Relaxed structures: Fm-3m Mg2Sn(110) on Fm-3m BaTe(100)

3 cells of Mg2Sn(110) on 4 of BaTe(100), with [001] along [001]; the film is strained by +4.2% and −1.8% in the plane and −0.6% along its normal. The learned potential PET-MAD placed the film on the substrate, for up to three pairs of terminations. DFT then relaxed up to 6 Å on each side of the interface, with the rest of the substrate held and the rest of the film rigid, and the same atoms of each slab alone.

The interface (24 Ba, 60 Mg, 30 Sn and 24 Te atoms), relaxed in r2SCAN+rVV10:
138
Lattice="4.9642 4.9642 0 -9.9285 9.9285 0 0 0 56" pbc="T T F"
Te 0.005 0.005 7.011
Te -4.959 4.969 7.011
Te 0.005 4.969 7.011
Te -4.959 9.933 7.011
Ba -2.476 2.485 7.09
Ba -7.44 7.449 7.09
Ba -2.476 7.449 7.09
Ba -7.44 12.414 7.09
Ba 0.006 0.006 10.491
Te -2.478 2.489 10.512
Te 2.486 2.489 10.512
Ba -4.958 4.97 10.491
Ba 0.006 4.97 10.491
Te -7.442 7.453 10.512
Te -2.478 7.453 10.512
Ba -4.958 9.934 10.491
Te 0 0 14.013
Ba -2.482 2.482 14.013
Ba 2.482 2.482 14.013
Te -4.964 4.964 14.013
Te 0 4.964 14.013
Ba -7.446 7.446 14.013
Ba -2.482 7.446 14.013
Te -4.964 9.928 14.013
Ba 0 0 17.524
Te -2.482 2.482 17.524
Te 2.482 2.482 17.524
Ba -4.964 4.964 17.524
Ba 0 4.964 17.524
Te -7.446 7.446 17.524
Te -2.482 7.446 17.524
Ba -4.964 9.928 17.524
Te -0.01 4.893 20.965
Te -4.944 4.995 20.964
Ba -2.44 7.442 21.03
Ba 2.45 7.411 21.027
Ba -7.384 12.423 21.029
Ba -2.534 12.358 21.029
Te -5.006 9.848 21.097
Te -9.877 9.97 21.101
Ba -0.005 4.804 24.382
Ba -4.939 5.049 24.383
Te -2.225 7.415 24.541
Te 2.243 7.403 24.536
Te -2.686 12.159 24.524
Te -7.219 12.587 24.527
Ba 0.143 0.174 24.633
Ba -5.088 9.686 24.625
Mg 2.222 2.843 27.419
Mg -2.187 11.936 27.416
Mg -3.414 3.53 27.467
Mg -1.523 6.273 27.478
Sn -7.426 9.871 27.62
Sn -0.593 3.461 27.669
Sn -4.342 6.338 27.678
Mg -0.033 0.803 28.278
Mg -4.89 9.004 28.269
Sn 0.017 7.381 29.822
Sn 3.362 4.126 29.923
Sn -3.326 10.644 29.922
Mg -2.063 2.158 29.985
Mg 0.493 4.539 30.021
Mg -2.869 7.647 29.988
Mg -0.461 10.222 30.026
Mg -6.257 11.166 29.986
Mg -3.634 13.532 29.985
Mg 2.09 2.839 32.356
Sn -0.811 3.249 32.355
Mg 4.562 5.314 32.354
Mg -1.219 6.149 32.356
Sn -4.12 6.558 32.355
Mg 1.252 8.624 32.354
Mg -4.529 9.458 32.356
Sn -7.43 9.868 32.355
Mg -2.057 11.933 32.354
Sn 3.326 4.076 34.722
Mg 0.425 4.487 34.722
Mg 2.918 6.976 34.724
Sn 0.017 7.386 34.722
Mg -2.884 7.796 34.722
Mg -0.392 10.286 34.724
Sn -3.293 10.695 34.722
Mg -6.194 11.106 34.722
Mg -3.701 13.595 34.724
Mg 2.09 2.839 37.091
Sn -0.811 3.249 37.09
Mg 4.562 5.314 37.09
Mg -1.219 6.149 37.091
Sn -4.12 6.558 37.09
Mg 1.252 8.624 37.09
Mg -4.529 9.458 37.091
Sn -7.43 9.868 37.09
Mg -2.057 11.933 37.09
Sn 3.326 4.076 39.457
Mg 0.425 4.487 39.457
Mg 2.918 6.976 39.459
Sn 0.017 7.386 39.457
Mg -2.884 7.796 39.457
Mg -0.392 10.286 39.459
Sn -3.293 10.695 39.457
Mg -6.194 11.106 39.457
Mg -3.701 13.595 39.459
Mg 2.09 2.839 41.826
Sn -0.811 3.249 41.825
Mg 4.562 5.314 41.825
Mg -1.219 6.149 41.826
Sn -4.12 6.558 41.825
Mg 1.252 8.624 41.825
Mg -4.529 9.458 41.826
Sn -7.43 9.868 41.825
Mg -2.057 11.933 41.825
Sn 3.326 4.076 44.192
Mg 0.425 4.487 44.192
Mg 2.918 6.976 44.194
Sn 0.017 7.386 44.192
Mg -2.884 7.796 44.192
Mg -0.392 10.286 44.194
Sn -3.293 10.695 44.192
Mg -6.194 11.106 44.192
Mg -3.701 13.595 44.194
Mg 2.123 2.868 46.582
Sn -0.81 3.249 46.592
Mg 4.533 5.281 46.584
Mg -1.186 6.178 46.582
Sn -4.119 6.559 46.592
Mg 1.224 8.591 46.584
Mg -4.496 9.487 46.582
Sn -7.429 9.868 46.592
Mg -2.086 11.9 46.584
Mg 0.557 4.61 48.748
Mg -2.753 7.919 48.748
Mg -6.062 11.229 48.748
Mg 2.793 6.845 48.751
Mg -0.517 10.155 48.751
Mg -3.826 13.464 48.751
Sn 3.327 4.072 49.017
Sn 0.018 7.382 49.017
Sn -3.292 10.691 49.017

The strained slab of Fm-3m Mg2Sn(110) alone (60 Mg and 30 Sn atoms), relaxed in r2SCAN+rVV10:
90
Lattice="4.9642 4.9642 0 -9.9285 9.9285 0 0 0 34.56" pbc="T T F"
Sn -0.808 3.241 6.537
Sn -4.117 6.55 6.537
Sn -7.427 9.86 6.537
Mg -0.258 0.481 6.795
Mg 1.95 2.69 6.797
Mg -3.567 3.791 6.797
Mg -1.359 6 6.796
Mg -6.877 7.101 6.796
Mg -4.668 9.309 6.796
Sn 3.328 4.069 8.935
Sn 0.018 7.378 8.935
Sn -3.291 10.688 8.935
Mg -2.015 2.036 8.97
Mg 0.397 4.448 8.97
Mg -5.325 5.345 8.97
Mg -2.913 7.757 8.97
Mg -8.634 8.655 8.97
Mg -6.222 11.066 8.97
Mg 2.091 2.833 11.362
Sn -0.81 3.242 11.361
Mg 4.562 5.308 11.36
Mg -1.219 6.142 11.362
Sn -4.12 6.552 11.361
Mg 1.253 8.617 11.36
Mg -4.529 9.452 11.362
Sn -7.429 9.861 11.361
Mg -2.057 11.927 11.36
Sn 3.326 4.07 13.728
Mg 0.425 4.48 13.728
Mg 2.918 6.97 13.73
Sn 0.017 7.379 13.728
Mg -2.884 7.79 13.728
Mg -0.392 10.279 13.73
Sn -3.293 10.688 13.728
Mg -6.194 11.099 13.728
Mg -3.701 13.588 13.73
Mg 2.091 2.833 16.097
Sn -0.81 3.242 16.096
Mg 4.562 5.308 16.096
Mg -1.219 6.142 16.097
Sn -4.12 6.552 16.096
Mg 1.253 8.617 16.096
Mg -4.529 9.452 16.097
Sn -7.429 9.861 16.096
Mg -2.057 11.927 16.096
Sn 3.326 4.07 18.463
Mg 0.425 4.48 18.463
Mg 2.918 6.97 18.465
Sn 0.017 7.379 18.463
Mg -2.884 7.79 18.463
Mg -0.392 10.279 18.465
Sn -3.293 10.688 18.463
Mg -6.194 11.099 18.463
Mg -3.701 13.588 18.465
Mg 2.091 2.833 20.832
Sn -0.81 3.242 20.831
Mg 4.562 5.308 20.831
Mg -1.219 6.142 20.832
Sn -4.12 6.552 20.831
Mg 1.253 8.617 20.831
Mg -4.529 9.452 20.832
Sn -7.429 9.861 20.831
Mg -2.057 11.927 20.831
Sn 3.326 4.07 23.198
Mg 0.425 4.48 23.198
Mg 2.918 6.97 23.2
Sn 0.017 7.379 23.198
Mg -2.884 7.79 23.198
Mg -0.392 10.279 23.2
Sn -3.293 10.688 23.198
Mg -6.194 11.099 23.198
Mg -3.701 13.588 23.2
Mg 2.123 2.861 25.588
Sn -0.81 3.243 25.598
Mg 4.534 5.274 25.59
Mg -1.186 6.171 25.588
Sn -4.119 6.552 25.598
Mg 1.224 8.584 25.59
Mg -4.495 9.48 25.588
Sn -7.429 9.862 25.598
Mg -2.085 11.893 25.59
Mg 0.557 4.603 27.754
Mg 2.793 6.839 27.757
Mg -2.752 7.913 27.754
Mg -0.517 10.148 27.757
Mg -6.062 11.222 27.754
Mg -3.826 13.458 27.757
Sn 3.328 4.066 28.023
Sn 0.018 7.375 28.023
Sn -3.291 10.684 28.023
